Relaxed surfaces of AsBiSe3 (Pnma)

Miller indices refer to the conventional cell with roughly a = 11.7 Å, b = 4.0 Å, c = 11.4 Å. A slab's termination, or an adsorbate's site, needn't be the most stable one. Unless it was free, the lattice is the bulk crystal's, which may come from another functional.

A (100) slab (4 As, 4 Bi and 12 Se atoms), relaxed in r2SCAN+rVV10:
20
Lattice="3.8994 0 0 0 11.1272 0 0 0 26.0667" pbc="T T F"
Se 2.925 8.967 7.208
Se 0.975 6.01 8.134
Bi 0.975 10.787 8.286
As 2.925 7.316 9.036
Se 2.925 1.639 9.459
Se 0.975 9.525 10.622
As 0.975 3.659 10.665
Se 2.925 5.122 11.422
Bi 2.925 0.303 11.838
Se 0.975 2.306 12.668
Se 2.925 7.869 13.398
Bi 0.975 5.866 14.229
Se 0.975 10.686 14.645
Se 2.925 3.962 15.445
As 2.925 9.223 15.402
Se 0.975 7.202 16.607
As 0.975 1.753 17.031
Bi 2.925 5.224 17.781
Se 2.925 0.447 17.933
Se 0.975 3.403 18.858

A (201) slab (8 As, 8 Bi and 24 Se atoms), relaxed in r2SCAN+rVV10 with the first 20 atoms held:
40
Lattice="3.8994 0 0 0 25.4565 0 0 0 27.8341" pbc="T T F"
Se 2.925 21.115 11.706
Bi 0.975 12.686 12.633
Se 2.925 14.846 12.811
Se 2.925 10.459 12.856
Se 0.975 0.057 13.012
Se 2.925 6.429 12.998
As 0.975 8.055 13.004
Bi 2.925 18.783 13.115
Se 2.925 3.106 13.36
As 0.975 22.26 13.824
As 2.925 0.921 14.39
Se 0.975 20.075 14.854
Bi 0.975 4.398 15.099
As 2.925 15.126 15.21
Se 0.975 16.752 15.215
Se 2.925 23.124 15.201
Se 0.975 8.336 15.403
Se 0.975 12.723 15.357
Bi 2.925 10.495 15.581
Se 0.975 2.066 16.508
Se 2.925 0.887 7.515
Bi 0.975 3.114 7.49
Se 2.925 5.291 7.452
Se 2.925 22.175 7.493
As 0.975 23.778 7.631
Se 0.975 15.401 7.988
Se 2.925 18.63 8.02
As 2.925 16.477 9.137
Bi 0.975 20.004 9.703
As 2.925 5.762 9.819
Se 0.975 7.373 9.786
Se 0.975 24.085 10.006
Se 0.975 3.076 10.147
Bi 2.925 0.807 10.235
Se 0.975 17.755 11.197
Se 2.925 5.489 17.019
Bi 2.925 3.265 18.466
As 0.975 6.703 19.22
Se 0.975 4.491 20.238
Se 2.925 7.687 20.437
